Relaxed structures from a DFT study of interstitial C at the metastable form of the coincidence interface of C54 TiSi2(001) with N-terminated TiN(111)

They can include metastable forms and reference structures, such as a clean host or a free molecule. Learned potentials proposed many of the starting structures, and made any amorphous part.

A periodic cell (N76Si80Ti97), relaxed in r2SCAN with the first 59 atoms held:
253
Lattice="11.873 4.1324 0 2.3153 12.3972 0 0.2345 0.0124 21.0248" pbc="T T T"
Ti 6.356 7.856 17.347
Ti 3.435 8.077 17.347
Ti 5.11 10.427 17.323
Ti 6.681 12.847 17.29
Ti 1.513 0.639 17.364
Ti 5.979 2.877 17.383
Ti 3.102 3.053 17.412
Ti 10.534 5.026 17.408
Ti 7.616 5.262 17.356
Ti 4.733 5.464 17.391
Ti 12.098 7.407 17.391
Ti 9.21 7.651 17.359
Ti 10.799 10.035 17.421
Ti 7.928 10.238 17.39
Ti 2.23 10.663 17.45
Ti 9.538 12.677 17.424
Ti 11.206 15.053 17.409
Ti 1.791 5.681 17.458
Ti 12.423 12.433 17.457
N 4.486 2.087 18.432
N 7.726 6.929 18.438
N 1.609 2.26 18.488
N 6.113 4.529 18.548
N 10.602 6.675 18.456
N 1.984 7.333 18.47
N 6.452 9.472 18.51
N 5.291 12.108 18.544
N 3.703 9.65 18.623
N 10.833 11.763 18.592
N 7.948 11.984 18.611
N 9.711 14.342 18.601
N 14.264 16.41 18.648
N 9.004 4.4 18.669
N 12.093 9.033 18.698
N 9.258 9.31 18.657
N 12.606 14.183 18.709
N 4.814 7.095 19.03
N 3.217 4.712 19.062
Si 6.618 12.36 19.894
Si 4.128 8.533 19.989
Ti 9.077 11.016 20.009
Ti 4.155 11.219 19.973
Si 8.97 5.514 20.142
Si 1.839 1.852 20.22
Ti 4.311 2.91 20.194
Si 4.253 5.746 20.193
Ti 6.744 7.011 20.166
Ti 11.431 7.12 20.215
Si 9.136 8.355 20.225
Si 6.536 9.832 20.239
Si 9.004 14.188 20.235
Ti 11.276 15.274 20.156
Si 6.627 4.293 20.251
Si 11.645 4.557 20.297
Si 11.561 9.672 20.328
Si 11.361 12.067 20.288
Si 13.204 13.62 20.29
Si 1.997 4.238 20.426
Ti 1.834 7.019 20.368
Ti 2.793 9.058 1.209
Si 7.554 11.796 1.218
Ti 5.244 13.241 1.188
Ti 9.937 13.19 1.247
Ti 9.982 4.941 1.297
Ti 5.229 4.983 1.299
Si 5.196 7.701 1.307
Ti 7.584 9.059 1.251
Si 5.209 10.567 1.278
Si 2.766 11.769 1.291
Si 5.271 2.239 1.385
Si 0.551 2.262 1.426
Si 7.558 3.536 1.366
Si 2.887 3.578 1.407
Si 2.916 6.33 1.377
Si 7.68 6.36 1.373
Si 9.948 7.643 1.408
Si 9.973 10.426 1.351
Si 12.341 14.667 1.352
Ti 12.397 9.08 1.462
Si 12.28 11.754 1.513
Ti 5.214 9.107 3.4
Si 2.869 10.471 3.445
Si 7.629 10.483 3.394
Si 5.15 11.84 3.381
Ti 7.577 13.19 3.428
Ti 0.481 0.794 3.464
Si 2.895 2.171 3.454
Si 5.221 3.561 3.464
Si 9.954 3.56 3.512
Ti 7.622 4.941 3.5
Ti 2.857 4.964 3.505
Si 10.029 6.327 3.508
Si 5.282 6.373 3.457
Si 2.803 7.717 3.456
Si 7.6 7.684 3.466
Si 12.319 7.659 3.543
Ti 9.993 9.071 3.509
Si 9.919 11.809 3.455
Ti 12.325 13.235 3.505
Si 9.995 14.592 3.461
Si 12.39 10.474 3.571
Si 6.443 8.42 5.533
Si 3.99 9.737 5.549
Ti 6.387 11.181 5.524
Si 4.062 12.562 5.545
Si 4.066 1.499 5.578
Ti 1.712 2.903 5.62
Ti 6.438 2.889 5.596
Si 8.848 4.243 5.635
Si 4.106 4.282 5.588
Si 6.376 5.588 5.628
Ti 4.037 7.046 5.596
Si 1.699 8.415 5.649
Si 8.736 9.791 5.568
Ti 11.125 11.153 5.638
Si 8.798 12.586 5.631
Si 1.642 5.597 5.665
Si 11.196 5.609 5.675
Ti 8.803 6.998 5.659
Si 11.179 8.42 5.691
Si 11.083 13.851 5.663
Ti 13.532 15.265 5.653
Si 1.771 1.49 7.638
Si 3.935 5.588 7.646
Si 6.39 9.769 7.596
Ti 4.087 11.134 7.638
Ti 4.055 2.917 7.718
Ti 6.359 7.032 7.686
Si 8.511 8.468 7.682
Si 11.345 4.253 7.82
Si 8.83 5.497 7.827
Ti 1.679 6.972 7.771
Ti 11.154 7.037 7.82
Si 4.112 8.389 7.819
Si 11.358 9.774 7.79
Ti 8.719 11.109 7.763
Si 11.115 12.517 7.803
Si 6.441 12.563 7.774
Si 8.706 13.896 7.819
Ti 11.115 15.256 7.808
Si 1.653 4.219 7.919
Si 6.474 4.281 7.852
Si 13.38 13.849 7.853
Si 7.989 6.896 9.538
Si 9.698 9.311 9.458
Si 3.213 9.767 9.521
Si 5.836 11 9.685
Si 5.641 8.101 9.817
Ti 4.976 5.453 9.903
Ti 3.741 12.831 9.867
Ti 10.397 5.043 10.03
Si 9.421 11.877 10.012
Ti 12.438 12.519 10.028
Ti 6.027 2.833 10.055
Si 3.194 3.096 10.078
Si 1.771 5.772 10.101
Si 12.085 7.426 10.152
Si 11.188 15.075 10.289
N 6.229 9.517 10.771
N 1.663 2.424 10.925
N 3.164 4.753 10.917
N 4.899 7.129 11.109
N 12.352 9.005 11.058
N 10.856 11.766 11.09
N 5.214 12.064 11.066
N 4.431 2.224 11.152
N 11.842 4.124 11.152
N 9.002 4.225 11.235
N 6.117 4.493 11.183
N 10.752 6.716 11.19
N 7.792 6.918 11.235
N 1.88 7.253 11.162
N 9.41 9.284 11.184
N 3.472 9.685 11.229
N 8.164 11.928 11.23
N 12.448 14.136 11.224
N 9.756 14.367 11.198
Ti 3.056 1.354 12.346
Ti 7.879 8.601 12.32
Ti 6.604 11.204 12.312
Ti 3.655 11.392 12.343
Ti 7.48 3.655 12.445
Ti 9.165 5.974 12.383
Ti 6.26 6.158 12.384
Ti 3.318 6.451 12.359
Ti 10.721 8.348 12.409
Ti 4.916 8.794 12.374
Ti 2.017 8.983 12.382
Ti 12.245 10.752 12.42
Ti 8.169 13.593 12.359
Ti 12.766 15.744 12.439
Ti 4.613 3.834 12.478
Ti 1.758 4.029 12.506
Ti 12.031 5.725 12.469
Ti 9.481 10.953 12.455
Ti 10.989 13.376 12.498
N 1.528 0.659 13.624
N 5.992 2.865 13.648
N 3.113 3.052 13.643
N 4.721 5.491 13.633
N 1.839 5.686 13.644
N 9.223 7.65 13.618
N 6.343 7.863 13.587
N 3.435 8.061 13.624
N 7.938 10.234 13.605
N 5.072 10.447 13.581
N 6.692 12.848 13.606
N 10.526 5.031 13.655
N 7.643 5.267 13.665
N 12.128 7.43 13.653
N 10.831 10.013 13.687
N 2.203 10.646 13.66
N 12.42 12.399 13.666
N 9.55 12.643 13.686
N 11.202 15.041 13.699
Ti 7.713 6.919 14.846
Ti 8.063 11.904 14.835
Ti 5.175 12.101 14.822
Ti 4.482 2.159 14.867
Ti 1.627 2.351 14.89
Ti 9.021 4.304 14.899
Ti 6.111 4.53 14.928
Ti 3.241 4.746 14.912
Ti 10.634 6.704 14.896
Ti 4.845 7.107 14.856
Ti 1.956 7.304 14.922
Ti 12.221 9.087 14.911
Ti 9.332 9.316 14.873
Ti 6.451 9.509 14.862
Ti 3.575 9.719 14.868
Ti 12.58 14.063 14.93
Ti 9.687 14.319 14.92
Ti 14.198 16.462 14.92
Ti 10.955 11.688 14.964
N 2.994 1.402 16.1
N 7.51 3.582 16.144
N 12.008 5.739 16.134
N 9.126 5.975 16.133
N 6.212 6.185 16.133
N 10.72 8.385 16.144
N 7.825 8.579 16.102
N 4.96 8.769 16.089
N 6.575 11.171 16.067
N 3.708 11.371 16.137
N 8.183 13.594 16.107
N 4.6 3.809 16.152
N 1.735 4.019 16.158
N 3.336 6.39 16.169
N 2.072 8.993 16.164
N 12.327 10.75 16.196
N 9.424 10.986 16.169
N 11.059 13.376 16.177
N 12.712 15.739 16.17

A slab (CN76Si80Ti97, net moment 1.5 μB), relaxed in r2SCAN with the first 59 atoms held:
254
Lattice="11.873 4.1324 0 2.3153 12.3972 0 0 0 33.23" pbc="T T F"
Ti 6.681 12.847 12.448
Ti 1.513 0.639 12.522
Ti 5.979 2.877 12.541
Ti 7.616 5.262 12.514
Ti 4.733 5.464 12.549
Ti 12.098 7.407 12.549
Ti 9.21 7.651 12.517
Ti 6.356 7.856 12.505
Ti 3.435 8.077 12.505
Ti 7.928 10.238 12.548
Ti 5.11 10.427 12.481
Ti 3.102 3.053 12.57
Ti 10.534 5.026 12.566
Ti 1.791 5.681 12.616
Ti 10.799 10.035 12.579
Ti 2.23 10.663 12.608
Ti 12.423 12.433 12.615
Ti 9.538 12.677 12.582
Ti 11.206 15.053 12.567
N 4.486 2.087 13.59
N 1.609 2.26 13.645
N 10.602 6.675 13.614
N 7.726 6.929 13.596
N 1.984 7.333 13.628
N 6.113 4.529 13.705
N 6.452 9.472 13.668
N 5.291 12.108 13.702
N 9.004 4.4 13.827
N 9.258 9.31 13.815
N 3.703 9.65 13.781
N 10.833 11.763 13.75
N 7.948 11.984 13.769
N 2.391 12.278 13.806
N 9.711 14.342 13.759
N 12.093 9.033 13.856
N 12.606 14.183 13.867
N 3.217 4.712 14.22
N 4.814 7.095 14.188
Si 4.128 8.533 15.147
Ti 4.155 11.219 15.131
Si 6.618 12.36 15.052
Ti 9.077 11.016 15.167
Si 8.97 5.514 15.3
Ti 6.744 7.011 15.324
Ti 11.276 15.274 15.314
Si 1.839 1.852 15.378
Ti 4.311 2.91 15.352
Si 6.627 4.293 15.409
Si 4.253 5.746 15.351
Ti 11.431 7.12 15.373
Si 9.136 8.355 15.383
Si 6.536 9.832 15.397
Si 11.361 12.067 15.446
Si 13.204 13.62 15.448
Si 9.004 14.188 15.393
Si 11.645 4.557 15.455
Ti 1.834 7.019 15.526
Si 11.561 9.672 15.485
Si 1.997 4.238 15.583
C 11.192 15.019 6.227
N 8.974 3.986 6.422
N 12.32 14.254 6.432
N 9.963 14.428 6.436
N 4.545 2.131 6.495
N 1.624 2.341 6.516
N 3.223 4.753 6.525
N 10.583 6.651 6.498
N 7.74 6.864 6.49
N 4.83 7.131 6.505
N 1.929 7.381 6.519
N 12.205 9.082 6.534
N 9.341 9.292 6.508
N 6.459 9.517 6.508
N 3.526 9.739 6.492
N 8.111 11.949 6.49
N 5.205 12.135 6.49
N 6.134 4.502 6.597
N 10.963 11.723 6.615
N 14.158 16.466 6.597
Ti 3.021 1.401 7.335
Ti 9.1 5.901 7.258
Ti 7.836 8.554 7.334
Ti 4.939 8.804 7.333
Ti 2.035 9.039 7.296
Ti 6.592 11.195 7.321
Ti 8.241 13.606 7.268
Ti 4.567 3.809 7.378
Ti 1.723 4.009 7.365
Ti 12.014 5.768 7.378
Ti 6.197 6.216 7.365
Ti 3.321 6.428 7.362
Ti 10.704 8.329 7.356
Ti 12.338 10.712 7.409
Ti 9.439 10.933 7.372
Ti 3.729 11.407 7.354
Ti 7.366 3.66 7.643
Ti 11.066 13.21 7.669
Ti 12.818 15.812 7.662
N 9.215 7.609 8.831
N 6.328 7.837 8.834
N 3.43 8.077 8.83
N 7.969 10.242 8.836
N 5.071 10.473 8.825
N 6.72 12.874 8.814
N 1.511 0.68 8.859
N 6.003 2.837 8.856
N 3.119 3.082 8.852
N 10.48 5.028 8.859
N 7.63 5.237 8.857
N 4.711 5.468 8.877
N 1.829 5.683 8.877
N 12.101 7.412 8.855
N 10.83 10.014 8.895
N 2.188 10.657 8.861
N 12.456 12.428 8.892
N 9.571 12.647 8.871
N 11.204 15.024 8.975
Ti 4.509 2.163 10.024
Ti 1.616 2.353 10.05
Ti 10.61 6.661 10.035
Ti 7.709 6.878 10.024
Ti 4.81 7.131 10.014
Ti 9.337 9.277 10.021
Ti 6.45 9.511 10.024
Ti 3.562 9.745 10.034
Ti 8.092 11.912 10.015
Ti 5.201 12.134 9.981
Ti 9.004 4.289 10.119
Ti 6.087 4.532 10.108
Ti 3.221 4.75 10.077
Ti 1.942 7.336 10.089
Ti 12.218 9.075 10.072
Ti 10.952 11.667 10.14
Ti 2.341 12.341 10.104
Ti 12.578 14.081 10.149
Ti 9.708 14.318 10.124
N 4.96 8.773 11.249
N 6.578 11.174 11.222
N 2.997 1.414 11.256
N 7.498 3.582 11.323
N 4.589 3.812 11.321
N 1.727 4.013 11.315
N 12.007 5.748 11.298
N 9.121 5.976 11.303
N 6.194 6.189 11.297
N 3.325 6.395 11.323
N 10.718 8.371 11.292
N 7.822 8.574 11.259
N 2.078 9.001 11.336
N 9.428 10.966 11.327
N 3.723 11.384 11.3
N 8.184 13.588 11.272
N 12.718 15.748 11.35
N 12.327 10.742 11.363
N 11.064 13.364 11.355
Ti 3.023 9.059 17.382
Ti 7.815 9.075 17.433
Si 7.787 11.818 17.414
Ti 10.167 13.202 17.437
Ti 5.475 13.252 17.373
Si 7.786 3.54 17.55
Ti 5.463 4.986 17.496
Ti 10.213 4.957 17.458
Si 5.425 7.711 17.492
Si 10.204 10.435 17.531
Si 5.45 10.574 17.469
Si 3.003 11.778 17.457
Si 12.568 14.672 17.521
Si 5.506 2.247 17.585
Si 0.789 2.278 17.61
Si 3.118 3.588 17.601
Si 3.147 6.326 17.568
Si 7.91 6.378 17.554
Si 10.185 7.668 17.575
Ti 12.629 9.09 17.646
Si 12.509 11.763 17.693
Ti 0.722 0.795 19.624
Si 3.136 2.184 19.649
Si 10.154 3.592 19.63
Si 10.238 6.337 19.645
Si 3.044 7.727 19.627
Si 7.808 7.708 19.637
Ti 5.451 9.112 19.598
Si 3.117 10.462 19.577
Si 7.849 10.496 19.578
Si 10.155 11.819 19.626
Si 5.391 11.855 19.575
Ti 7.795 13.205 19.65
Si 0.7 3.547 19.732
Si 5.447 3.555 19.692
Ti 3.111 4.966 19.718
Ti 7.833 4.954 19.677
Si 5.514 6.378 19.652
Ti 10.212 9.084 19.689
Ti 12.556 13.246 19.681
Si 10.201 14.597 19.662
Si 12.612 10.48 19.754
Si 4.219 9.766 21.722
Ti 6.602 11.153 21.716
Si 4.274 12.543 21.738
Ti 13.749 15.283 21.678
Si 4.264 1.497 21.831
Ti 1.927 2.878 21.82
Ti 6.696 2.909 21.844
Si 9.09 4.286 21.778
Si 1.876 5.65 21.838
Si 6.59 5.61 21.831
Si 11.399 5.678 21.751
Ti 4.242 7.007 21.767
Ti 9.036 7.045 21.773
Si 1.908 8.396 21.82
Si 6.666 8.431 21.764
Si 8.956 9.792 21.772
Ti 11.355 11.163 21.826
Si 9.036 12.544 21.78
Si 11.329 13.861 21.836
Si 4.322 4.248 21.877
Si 11.399 8.454 21.859
Si 11.438 4.245 23.728
Si 4.411 8.393 23.821
Si 13.659 14.01 23.819
Si 1.74 4.317 23.898
Si 9.093 5.604 23.934
Si 4.372 5.664 23.899
Ti 6.691 7.036 23.94
Si 8.814 8.509 23.879
Si 6.626 9.78 23.949
Ti 4.226 11.155 23.889
Si 6.592 12.441 23.89
Si 8.698 13.768 23.891
Ti 11.38 15.288 23.937
Si 1.789 1.365 23.98
Ti 1.978 7.038 24.025
Ti 11.333 7.089 23.977
Si 11.572 9.789 23.993
Ti 8.997 11.135 23.952
Si 11.598 12.451 24.012
Ti 4.14 2.895 24.096
Si 6.885 4.473 24.112
Si 3.225 9.297 25.689
Si 10.063 9.309 25.715
Si 10.034 12.883 25.668
Si 2.91 5.07 25.823
Si 1.56 2.771 25.945
Ti 10.937 5.188 25.885
Si 9.177 7.059 25.895
Ti 6.612 2.774 25.972
Si 5.597 10.527 26.015
Ti 5.575 13.201 25.999
Ti 12.412 13.95 25.998
Ti 5.5 5.233 26.092
Si 5.39 7.975 26.054
Si 8.779 3.96 26.36
Si 4.176 3.118 26.733

A slab (CN76Si80Ti97, net moment 1.4 μB), relaxed in r2SCAN with the first 59 atoms held:
254
Lattice="11.873 4.1324 0 2.3153 12.3972 0 0 0 33.23" pbc="T T F"
Ti 6.681 12.847 12.448
Ti 1.513 0.639 12.522
Ti 5.979 2.877 12.541
Ti 7.616 5.262 12.514
Ti 4.733 5.464 12.549
Ti 12.098 7.407 12.549
Ti 9.21 7.651 12.517
Ti 6.356 7.856 12.505
Ti 3.435 8.077 12.505
Ti 7.928 10.238 12.548
Ti 5.11 10.427 12.481
Ti 3.102 3.053 12.57
Ti 10.534 5.026 12.566
Ti 1.791 5.681 12.616
Ti 10.799 10.035 12.579
Ti 2.23 10.663 12.608
Ti 12.423 12.433 12.615
Ti 9.538 12.677 12.582
Ti 11.206 15.053 12.567
N 4.486 2.087 13.59
N 1.609 2.26 13.645
N 10.602 6.675 13.614
N 7.726 6.929 13.596
N 1.984 7.333 13.628
N 6.113 4.529 13.705
N 6.452 9.472 13.668
N 5.291 12.108 13.702
N 9.004 4.4 13.827
N 9.258 9.31 13.815
N 3.703 9.65 13.781
N 10.833 11.763 13.75
N 7.948 11.984 13.769
N 2.391 12.278 13.806
N 9.711 14.342 13.759
N 12.093 9.033 13.856
N 12.606 14.183 13.867
N 3.217 4.712 14.22
N 4.814 7.095 14.188
Si 4.128 8.533 15.147
Ti 4.155 11.219 15.131
Si 6.618 12.36 15.052
Ti 9.077 11.016 15.167
Si 8.97 5.514 15.3
Ti 6.744 7.011 15.324
Ti 11.276 15.274 15.314
Si 1.839 1.852 15.378
Ti 4.311 2.91 15.352
Si 6.627 4.293 15.409
Si 4.253 5.746 15.351
Ti 11.431 7.12 15.373
Si 9.136 8.355 15.383
Si 6.536 9.832 15.397
Si 11.361 12.067 15.446
Si 13.204 13.62 15.448
Si 9.004 14.188 15.393
Si 11.645 4.557 15.455
Ti 1.834 7.019 15.526
Si 11.561 9.672 15.485
Si 1.997 4.238 15.583
C 13.446 15.219 5.973
N 12.715 14.253 6.229
N 14.075 16.262 6.213
N 4.483 2.112 6.512
N 1.572 2.307 6.512
N 6.107 4.505 6.517
N 3.215 4.725 6.518
N 10.623 6.67 6.518
N 7.727 6.902 6.51
N 4.838 7.109 6.514
N 12.223 9.102 6.529
N 9.358 9.31 6.511
N 6.468 9.515 6.5
N 10.989 11.743 6.531
N 8.088 11.914 6.498
N 5.152 12.103 6.529
N 9.729 14.294 6.526
N 9.029 4.27 6.649
N 1.967 7.383 6.566
N 3.582 9.717 6.581
Ti 7.854 8.579 7.338
Ti 9.466 10.976 7.346
Ti 6.596 11.176 7.331
Ti 8.184 13.575 7.343
Ti 2.987 1.39 7.354
Ti 7.452 3.58 7.387
Ti 4.593 3.782 7.353
Ti 1.716 4 7.358
Ti 11.968 5.774 7.363
Ti 9.083 5.991 7.379
Ti 6.222 6.175 7.351
Ti 3.351 6.376 7.371
Ti 10.727 8.363 7.357
Ti 4.997 8.759 7.362
Ti 12.34 10.752 7.397
Ti 11.041 13.361 7.39
Ti 2.16 8.939 7.511
Ti 3.777 11.341 7.469
Ti 12.556 15.844 7.795
N 1.472 0.65 8.838
N 12.1 7.395 8.824
N 6.329 7.845 8.85
N 7.968 10.252 8.841
N 5.072 10.467 8.835
N 9.606 12.646 8.833
N 6.702 12.865 8.846
N 6.001 2.852 8.858
N 3.103 3.065 8.857
N 10.503 5.039 8.882
N 7.608 5.242 8.883
N 4.712 5.457 8.872
N 1.835 5.667 8.883
N 9.219 7.632 8.862
N 3.448 8.058 8.86
N 10.842 10.027 8.881
N 2.178 10.678 8.874
N 12.458 12.441 8.877
N 11.187 15.011 8.895
Ti 4.505 2.158 10.024
Ti 1.614 2.337 10.049
Ti 10.601 6.654 10.041
Ti 7.7 6.899 10.031
Ti 4.816 7.121 10.032
Ti 9.341 9.3 10.037
Ti 6.446 9.525 10.02
Ti 8.103 11.921 10.003
Ti 5.2 12.141 10.018
Ti 8.982 4.306 10.109
Ti 6.098 4.526 10.074
Ti 3.222 4.732 10.073
Ti 1.949 7.309 10.113
Ti 12.225 9.059 10.05
Ti 3.562 9.74 10.086
Ti 10.97 11.682 10.095
Ti 2.342 12.322 10.122
Ti 12.597 14.052 10.135
Ti 9.723 14.33 10.052
N 6.591 11.18 11.225
N 2.998 1.415 11.26
N 7.49 3.575 11.32
N 4.598 3.806 11.307
N 1.724 4.009 11.312
N 12.002 5.744 11.298
N 9.115 5.98 11.312
N 6.201 6.18 11.288
N 3.329 6.384 11.329
N 10.719 8.372 11.292
N 7.825 8.579 11.261
N 4.967 8.769 11.26
N 2.073 8.992 11.344
N 9.437 10.981 11.313
N 3.719 11.382 11.314
N 11.061 13.368 11.339
N 8.194 13.595 11.261
N 12.707 15.743 11.346
N 12.322 10.735 11.351
Ti 3.023 9.059 17.382
Ti 7.815 9.076 17.433
Si 7.787 11.819 17.414
Ti 10.166 13.202 17.437
Ti 5.475 13.252 17.373
Ti 5.463 4.986 17.496
Ti 10.213 4.957 17.458
Si 5.425 7.711 17.492
Si 10.205 10.435 17.532
Si 5.449 10.573 17.468
Si 3.003 11.778 17.456
Si 12.567 14.672 17.521
Si 5.505 2.247 17.585
Si 0.789 2.278 17.61
Si 7.787 3.54 17.55
Si 3.117 3.589 17.601
Si 3.147 6.326 17.568
Si 7.909 6.378 17.554
Si 10.187 7.668 17.575
Ti 12.629 9.09 17.647
Si 12.509 11.763 17.693
Ti 0.722 0.795 19.623
Si 3.136 2.185 19.649
Si 10.154 3.592 19.63
Si 10.238 6.337 19.645
Si 3.043 7.726 19.627
Si 7.807 7.708 19.637
Ti 5.451 9.111 19.598
Si 3.117 10.462 19.577
Si 7.848 10.496 19.578
Si 10.155 11.819 19.627
Si 5.391 11.855 19.575
Ti 7.795 13.205 19.65
Si 0.7 3.546 19.732
Si 5.447 3.555 19.692
Ti 3.111 4.965 19.718
Ti 7.833 4.954 19.676
Si 5.514 6.378 19.651
Ti 10.212 9.084 19.69
Ti 12.556 13.246 19.681
Si 10.202 14.597 19.663
Si 12.612 10.48 19.754
Si 4.218 9.765 21.722
Ti 6.602 11.152 21.716
Si 4.273 12.543 21.738
Ti 13.749 15.282 21.677
Si 4.263 1.496 21.83
Ti 1.926 2.877 21.82
Ti 6.695 2.908 21.845
Si 9.089 4.285 21.777
Si 1.876 5.649 21.838
Si 6.59 5.61 21.83
Si 11.399 5.678 21.751
Ti 4.242 7.007 21.767
Ti 9.036 7.045 21.772
Si 1.907 8.395 21.82
Si 6.666 8.431 21.764
Si 8.955 9.792 21.771
Ti 11.354 11.162 21.826
Si 9.036 12.543 21.78
Si 11.329 13.862 21.836
Si 4.321 4.247 21.877
Si 11.399 8.454 21.859
Si 11.437 4.244 23.728
Si 4.411 8.393 23.822
Si 13.659 14.01 23.819
Si 1.74 4.316 23.899
Si 9.094 5.604 23.931
Si 4.372 5.664 23.898
Ti 6.691 7.036 23.939
Si 8.814 8.508 23.878
Ti 4.225 11.155 23.889
Si 6.592 12.439 23.89
Si 8.696 13.766 23.892
Ti 11.379 15.288 23.936
Si 1.787 1.364 23.98
Ti 1.978 7.038 24.025
Ti 11.332 7.089 23.977
Si 6.626 9.78 23.951
Si 11.572 9.789 23.993
Ti 8.997 11.134 23.953
Si 11.598 12.452 24.012
Ti 4.139 2.895 24.096
Si 6.885 4.474 24.11
Si 3.226 9.296 25.689
Si 10.064 9.306 25.714
Si 10.034 12.883 25.668
Si 2.912 5.074 25.823
Si 1.561 2.771 25.945
Ti 10.937 5.187 25.884
Si 9.175 7.056 25.893
Ti 6.612 2.774 25.97
Si 5.594 10.529 26.015
Ti 5.577 13.203 25.998
Ti 12.411 13.952 25.997
Ti 5.502 5.234 26.092
Si 5.395 7.977 26.054
Si 8.779 3.961 26.36
Si 4.177 3.121 26.733
